Relaxed structures from a DFT study of RhB (P63/mmc)

They can include metastable forms and reference structures, such as a clean host or a free molecule. Learned potentials proposed many of the starting structures, and made any amorphous part.

A crystal (RhB), relaxed in rev-vdW-DF2:
{"group": "P6_3/mmc", "cell": {"a": 3.367, "c": 4.144}, "sites": [["B", "2a", 0, 0, 0], ["Rh", "2c", "1/3", "2/3", 0.25]]}
